Relaxed structures from a DFT study of one Na atom on free-standing monolayer 1H-MoS2 with one S vacancy in the upper face

They can include metastable forms and reference structures, such as a clean host or a free molecule. Learned potentials proposed many of the starting structures, and made any amorphous part.

A slab (Mo27NaS53, net moment 1 μB), relaxed in r2SCAN+rVV10:
81
Lattice="14.2758 8.2421 0 -14.2758 8.2421 0 0 0 17" pbc="T T F"
S -1.598 2.773 5.928
S 14.271 8.24 5.888
S 1.601 13.715 5.928
S -4.762 2.749 5.999
S 1.597 2.728 5.96
S 4.755 2.746 6.015
S -9.503 5.49 5.989
S -6.341 5.497 6.01
S -3.177 5.504 6.001
S 0.003 5.51 5.989
S 3.172 5.487 6.012
S 6.337 5.492 6.023
S 9.508 5.49 6.013
S -7.938 8.246 6.012
S -4.763 8.246 6.022
S -1.591 8.249 6.012
S 1.589 8.245 6.01
S 4.759 8.237 6.022
S 7.925 8.241 6.012
S 11.094 8.243 5.958
S -11.115 8.262 5.96
S -6.351 10.985 6.023
S -3.176 10.987 6.012
S -0.001 10.987 6.001
S 3.177 10.982 6.002
S 6.347 10.982 6.011
S -1.589 13.73 5.96
Mo -1.537 0.949 7.433
Mo 0.056 14.683 7.435
Mo 1.519 0.875 7.481
Mo -0.001 3.647 7.512
Mo -3.161 3.659 7.54
Mo -11.118 6.418 7.512
Mo 11.125 6.424 7.527
Mo 9.527 9.162 7.548
Mo -1.578 11.913 7.549
Mo 1.588 11.919 7.541
Mo 3.157 3.643 7.558
Mo -6.342 3.663 7.563
Mo 6.336 3.659 7.579
Mo -7.935 6.41 7.56
Mo -4.757 6.408 7.57
Mo -1.586 6.409 7.557
Mo 1.584 6.408 7.561
Mo 4.749 6.404 7.578
Mo 7.925 6.415 7.572
Mo -9.542 9.155 7.558
Mo -6.355 9.154 7.578
Mo -3.173 9.162 7.577
Mo 0.001 9.161 7.564
Mo 3.171 9.161 7.571
Mo 6.347 9.156 7.576
Mo -4.758 11.899 7.572
Mo 4.757 11.907 7.557
S -4.741 2.747 9.106
S -1.534 2.694 9.068
S 1.524 2.666 9.073
S 4.734 2.734 9.124
S -9.542 5.509 9.095
S -6.349 5.493 9.121
S -3.16 5.478 9.114
S -0.001 5.466 9.095
S 3.152 5.473 9.123
S 6.337 5.493 9.132
S 9.531 5.503 9.102
S -11.205 8.228 9.074
S -7.96 8.236 9.123
S -4.761 8.238 9.13
S -1.581 8.237 9.121
S 1.583 8.24 9.122
S 4.753 8.243 9.131
S 7.952 8.249 9.125
S 11.21 8.28 9.053
S -6.35 10.984 9.132
S -3.157 11.005 9.125
S 0.008 11.006 9.107
S 3.163 11.009 9.114
S 6.343 10.998 9.121
S -1.5 13.813 9.053
S 1.567 13.81 9.07
Na 11.172 6.45 11.112

A slab (Mo27NaS53, net moment 1 μB), relaxed in r2SCAN+rVV10:
81
Lattice="14.2758 8.2421 0 -14.2758 8.2421 0 0 0 17" pbc="T T F"
S 1.593 2.723 5.949
S -1.604 2.765 5.918
S 11.087 8.244 5.938
S 14.264 8.234 5.879
S -1.598 13.734 5.946
S 1.609 13.712 5.926
S 4.754 2.744 6.005
S -4.763 2.75 5.987
S -9.499 5.493 5.984
S -6.339 5.499 6.001
S -3.177 5.503 5.991
S 0 5.503 5.98
S 3.17 5.482 6.003
S 6.335 5.49 6.011
S 9.504 5.496 5.993
S -7.936 8.249 6.004
S -4.762 8.25 6.012
S -1.59 8.246 6.002
S 1.588 8.238 6.003
S 4.757 8.233 6.012
S 7.925 8.24 5.998
S -11.114 8.258 5.955
S -6.352 10.991 6.012
S -3.178 10.993 6.001
S 0 10.982 5.999
S 3.181 10.979 5.995
S 6.349 10.984 6.001
Mo -1.549 0.94 7.424
Mo 0.046 14.676 7.421
Mo 1.512 0.877 7.471
Mo -0.006 3.639 7.502
Mo 3.154 3.639 7.548
Mo -3.162 3.657 7.53
Mo -11.109 6.42 7.51
Mo -1.587 6.405 7.548
Mo 11.11 6.433 7.517
Mo 9.529 9.161 7.533
Mo -1.584 11.921 7.535
Mo 1.595 11.913 7.533
Mo -6.34 3.664 7.552
Mo 6.334 3.66 7.568
Mo -7.93 6.413 7.554
Mo -4.754 6.411 7.56
Mo 1.583 6.4 7.552
Mo 4.749 6.4 7.567
Mo 7.928 6.411 7.559
Mo 0.001 9.148 7.558
Mo -9.541 9.156 7.55
Mo -6.353 9.16 7.568
Mo -3.171 9.165 7.564
Mo 3.172 9.156 7.563
Mo 6.348 9.155 7.562
Mo -4.76 11.914 7.56
Mo 4.761 11.907 7.55
S 11.198 8.271 9.045
S -1.53 13.833 9.04
S -4.74 2.742 9.095
S -1.541 2.683 9.059
S 1.517 2.662 9.065
S 4.734 2.735 9.114
S -9.531 5.509 9.09
S -6.343 5.494 9.112
S -3.162 5.475 9.104
S -0.004 5.457 9.085
S 3.153 5.467 9.113
S 6.341 5.493 9.121
S 9.537 5.517 9.098
S -11.203 8.236 9.065
S -7.955 8.241 9.114
S -4.759 8.243 9.119
S -1.587 8.231 9.112
S 1.585 8.228 9.114
S 4.758 8.238 9.12
S 7.953 8.246 9.109
S -6.347 10.995 9.121
S -3.163 11.013 9.111
S 0.003 10.995 9.091
S 3.171 11.004 9.107
S 6.349 10.993 9.11
S 1.569 13.815 9.059
Na -0.004 12.861 11.121

A slab (Mo27NaS53, net moment 1 μB), relaxed in r2SCAN+rVV10:
81
Lattice="14.2758 8.2421 0 -14.2758 8.2421 0 0 0 17" pbc="T T F"
S -0.01 0.017 6.326
S -1.604 2.804 6.372
S 1.597 2.756 6.406
S -9.5 5.511 6.441
S 0.003 5.535 6.441
S -11.109 8.28 6.406
S 11.086 8.264 6.392
S -1.594 13.747 6.393
S 1.606 13.728 6.372
S -4.763 2.774 6.451
S 4.757 2.769 6.47
S -6.341 5.522 6.463
S -3.179 5.531 6.454
S 3.176 5.507 6.467
S 6.342 5.513 6.476
S 9.51 5.513 6.453
S -7.938 8.273 6.467
S -4.764 8.273 6.475
S -1.59 8.274 6.463
S 1.592 8.265 6.464
S 4.763 8.256 6.475
S 7.931 8.264 6.462
S -6.35 11.012 6.475
S -3.172 11.014 6.462
S 0.001 11.007 6.451
S 3.18 10.999 6.455
S 6.35 11.005 6.463
Mo 1.517 0.897 7.915
Mo -1.551 0.971 7.866
Mo 0.049 14.692 7.869
Mo -6.341 3.687 8.016
Mo -3.164 3.684 7.992
Mo -0.004 3.668 7.959
Mo 3.157 3.663 8.013
Mo 6.339 3.683 8.033
Mo -11.12 6.438 7.959
Mo -7.935 6.435 8.014
Mo -4.758 6.436 8.023
Mo -1.586 6.434 8.009
Mo 1.586 6.428 8.014
Mo 4.756 6.424 8.032
Mo 7.938 6.434 8.021
Mo 11.127 6.447 7.969
Mo -9.544 9.178 8.013
Mo -6.354 9.183 8.032
Mo -3.171 9.189 8.026
Mo 0.003 9.183 8.016
Mo 3.175 9.18 8.024
Mo 6.353 9.177 8.026
Mo 9.536 9.184 7.997
Mo -4.754 11.934 8.021
Mo -1.573 11.943 7.997
Mo 1.589 11.937 7.993
Mo 4.759 11.927 8.009
S -1.538 2.712 9.515
S 1.516 2.684 9.521
S -9.543 5.531 9.545
S -0.002 5.488 9.545
S -11.213 8.246 9.522
S 11.214 8.282 9.502
S -1.515 13.847 9.502
S 1.561 13.83 9.517
S -4.741 2.767 9.558
S 4.738 2.758 9.578
S -6.349 5.518 9.574
S -3.162 5.504 9.566
S 3.156 5.495 9.576
S 6.351 5.518 9.585
S 9.552 5.538 9.556
S -7.958 8.262 9.576
S -4.759 8.268 9.583
S -1.581 8.263 9.573
S 1.585 8.261 9.574
S 4.761 8.263 9.583
S 7.96 8.269 9.572
S -6.341 11.017 9.585
S -3.154 11.035 9.572
S 0.006 11.029 9.558
S 3.166 11.027 9.566
S 6.346 11.017 9.573
Na 14.124 8.177 10.674

A slab (Mo27NaS53, net moment 1 μB), relaxed in r2SCAN+rVV10:
81
Lattice="14.2758 8.2421 0 -14.2758 8.2421 0 0 0 17" pbc="T T F"
Na 12.668 9.151 5.881
S 1.602 2.731 7.941
S -1.602 2.794 7.912
S 11.074 8.229 7.93
S -11.107 8.256 7.943
S -1.59 13.715 7.926
S 1.601 13.701 7.913
S 0.005 16.466 7.886
S -4.771 2.753 7.979
S -9.507 5.488 7.977
S -6.347 5.5 7.996
S -3.183 5.513 7.987
S 0.007 5.515 7.977
S 3.178 5.489 7.998
S 6.342 5.488 8.009
S -7.938 8.246 8
S -4.767 8.247 8.008
S -1.59 8.247 7.997
S 1.593 8.243 7.999
S 4.76 8.233 8.009
S 7.92 8.236 7.993
S -9.515 10.987 8.001
S -6.353 10.983 8.009
S -3.179 10.981 7.993
S 0.002 10.978 7.984
S 3.179 10.976 7.99
S 6.343 10.981 7.996
S -4.769 13.722 7.987
Mo -1.554 0.948 9.41
Mo 0.043 14.657 9.415
Mo 0.004 3.647 9.494
Mo 3.16 3.644 9.54
Mo -6.345 3.663 9.545
Mo -3.171 3.663 9.52
Mo -7.939 6.41 9.548
Mo -1.586 6.408 9.543
Mo 1.588 6.407 9.548
Mo -12.745 9.119 9.458
Mo -9.542 9.153 9.544
Mo 9.526 9.161 9.522
Mo -1.578 11.912 9.525
Mo 1.588 11.912 9.527
Mo 4.755 11.904 9.544
Mo -3.148 14.651 9.502
Mo 3.151 14.657 9.498
Mo -4.761 6.411 9.557
Mo 4.756 6.401 9.564
Mo 7.938 6.408 9.553
Mo -6.356 9.156 9.565
Mo -3.173 9.16 9.559
Mo 0.002 9.158 9.55
Mo 3.174 9.157 9.559
Mo 6.349 9.153 9.558
Mo -7.937 11.899 9.565
Mo -4.757 11.903 9.553
S -1.541 2.688 11.044
S 11.207 8.257 11.024
S -1.519 13.809 11.034
S -4.742 2.74 11.087
S 1.526 2.664 11.054
S 4.735 2.734 11.109
S -6.352 5.491 11.107
S -3.165 5.477 11.099
S 0.001 5.463 11.08
S 3.158 5.471 11.109
S 6.351 5.492 11.118
S -11.208 8.225 11.06
S -7.961 8.237 11.111
S -4.761 8.241 11.118
S -1.582 8.237 11.107
S 1.584 8.238 11.11
S 4.761 8.239 11.118
S 7.959 8.245 11.103
S -6.344 10.99 11.119
S -3.156 11.007 11.105
S 0.002 11.006 11.091
S 3.164 11.005 11.103
S 6.345 10.993 11.106
S 4.727 13.749 11.082
S -4.723 13.751 11.09
S 1.555 13.804 11.055

A slab (Mo27NaS53, net moment 1 μB), relaxed in r2SCAN+rVV10:
81
Lattice="14.2758 8.2421 0 -14.2758 8.2421 0 0 0 17" pbc="T T F"
Na 12.657 7.309 5.881
S 0.003 0.003 7.886
S 1.601 2.74 7.944
S -1.603 2.781 7.913
S -11.103 8.262 7.944
S 11.078 8.253 7.933
S -1.591 13.713 7.932
S 1.606 13.708 7.913
S 4.759 2.749 8.003
S -4.769 2.762 7.984
S -9.503 5.492 7.979
S -6.344 5.502 8
S -3.18 5.508 7.991
S 0.003 5.511 7.979
S 3.175 5.491 8.002
S 6.338 5.492 8.01
S 9.505 5.49 7.986
S -7.935 8.249 8.002
S -4.766 8.246 8.01
S -1.59 8.246 7.999
S 1.591 8.242 8
S 4.757 8.237 8.01
S 7.917 8.242 7.993
S -6.352 10.987 8.01
S -3.182 10.979 7.993
S 0.005 10.976 7.984
S 3.179 10.979 7.991
S 6.345 10.987 7.999
Mo -1.549 0.956 9.417
Mo 0.052 14.666 9.416
Mo 1.531 0.886 9.457
Mo -0.003 3.646 9.498
Mo 3.159 3.647 9.545
Mo -3.164 3.661 9.528
Mo -11.121 6.42 9.498
Mo -1.586 6.409 9.546
Mo 11.12 6.422 9.505
Mo -9.539 9.157 9.545
Mo 9.522 9.167 9.523
Mo -1.578 11.908 9.522
Mo 1.587 11.916 9.527
Mo 4.756 11.909 9.546
Mo -6.345 3.667 9.551
Mo 6.339 3.662 9.566
Mo -7.936 6.414 9.551
Mo -4.759 6.411 9.561
Mo 1.585 6.407 9.551
Mo 4.754 6.405 9.566
Mo 7.934 6.413 9.552
Mo -6.354 9.159 9.566
Mo -3.174 9.162 9.559
Mo 0.002 9.159 9.55
Mo 3.172 9.16 9.56
Mo 6.346 9.158 9.559
Mo -4.756 11.909 9.552
S 11.202 8.265 11.027
S -1.519 13.813 11.026
S -4.743 2.742 11.091
S -1.538 2.689 11.056
S 1.525 2.666 11.058
S 4.737 2.737 11.111
S -9.546 5.512 11.084
S -6.35 5.496 11.112
S -3.162 5.479 11.104
S -0.001 5.464 11.084
S 3.156 5.475 11.112
S 6.349 5.497 11.119
S 9.55 5.516 11.089
S -11.207 8.232 11.058
S -7.958 8.241 11.113
S -4.759 8.244 11.119
S -1.583 8.24 11.109
S 1.582 8.24 11.112
S 4.758 8.243 11.119
S 7.956 8.249 11.104
S -6.342 10.995 11.119
S -3.155 11.01 11.104
S 0.001 11.009 11.09
S 3.162 11.009 11.103
S 6.342 10.996 11.109
S 1.558 13.81 11.056

A slab (Mo27NaS53, net moment 1 μB), relaxed in r2SCAN+rVV10:
81
Lattice="14.2758 8.2421 0 -14.2758 8.2421 0 0 0 17" pbc="T T F"
Na 0.002 1.833 5.879
S -1.616 2.785 7.913
S 11.082 8.236 7.926
S -11.11 8.253 7.943
S -1.591 13.718 7.934
S 1.6 13.698 7.913
S -0.015 16.461 7.885
S 1.604 2.733 7.952
S -6.347 5.501 7.997
S -3.186 5.518 7.987
S 0.002 5.515 7.978
S 3.179 5.494 7.999
S 6.344 5.491 8.009
S -7.938 8.248 8.001
S 1.591 8.244 8.001
S 4.762 8.235 8.009
S 7.927 8.238 7.994
S -4.768 8.253 8.01
S -1.592 8.252 8
S -9.511 10.988 8.001
S -6.349 10.989 8.01
S -3.177 10.988 7.997
S 0 10.981 7.988
S 3.18 10.975 7.991
S 6.346 10.981 7.997
S 9.501 10.994 7.98
S -4.764 13.73 7.989
S 4.771 13.727 7.977
Mo -1.565 0.942 9.41
Mo 0.05 14.661 9.417
Mo -0.007 3.65 9.498
Mo 3.167 3.648 9.54
Mo -6.346 3.664 9.547
Mo -3.175 3.668 9.518
Mo -7.94 6.412 9.549
Mo -1.59 6.412 9.543
Mo 1.586 6.406 9.549
Mo -12.749 9.102 9.462
Mo -9.545 9.155 9.544
Mo 9.532 9.159 9.525
Mo -1.578 11.917 9.531
Mo 1.589 11.911 9.529
Mo 4.757 11.903 9.545
Mo -3.149 14.664 9.507
Mo 3.153 14.653 9.496
Mo 6.34 3.66 9.565
Mo -4.763 6.415 9.557
Mo 4.757 6.404 9.565
Mo 7.939 6.41 9.554
Mo -6.357 9.16 9.566
Mo -3.175 9.166 9.561
Mo 0.001 9.16 9.553
Mo 3.175 9.157 9.56
Mo 6.352 9.154 9.559
Mo -4.756 11.91 9.556
S -1.551 2.69 11.043
S 1.524 2.661 11.048
S 11.206 8.26 11.035
S -1.515 13.817 11.037
S -4.742 2.743 11.088
S 4.736 2.736 11.11
S -6.352 5.495 11.108
S -3.168 5.481 11.099
S -0.004 5.464 11.082
S 3.159 5.472 11.11
S 6.351 5.495 11.119
S 9.553 5.514 11.093
S -11.21 8.219 11.062
S -7.963 8.239 11.111
S -4.763 8.245 11.119
S -1.585 8.24 11.109
S 1.584 8.237 11.111
S 4.762 8.24 11.119
S 7.961 8.246 11.105
S -6.344 10.994 11.121
S -3.157 11.012 11.109
S 0.004 11.008 11.095
S 3.165 11.004 11.104
S 6.345 10.993 11.108
S 4.729 13.748 11.082
S 1.559 13.802 11.057
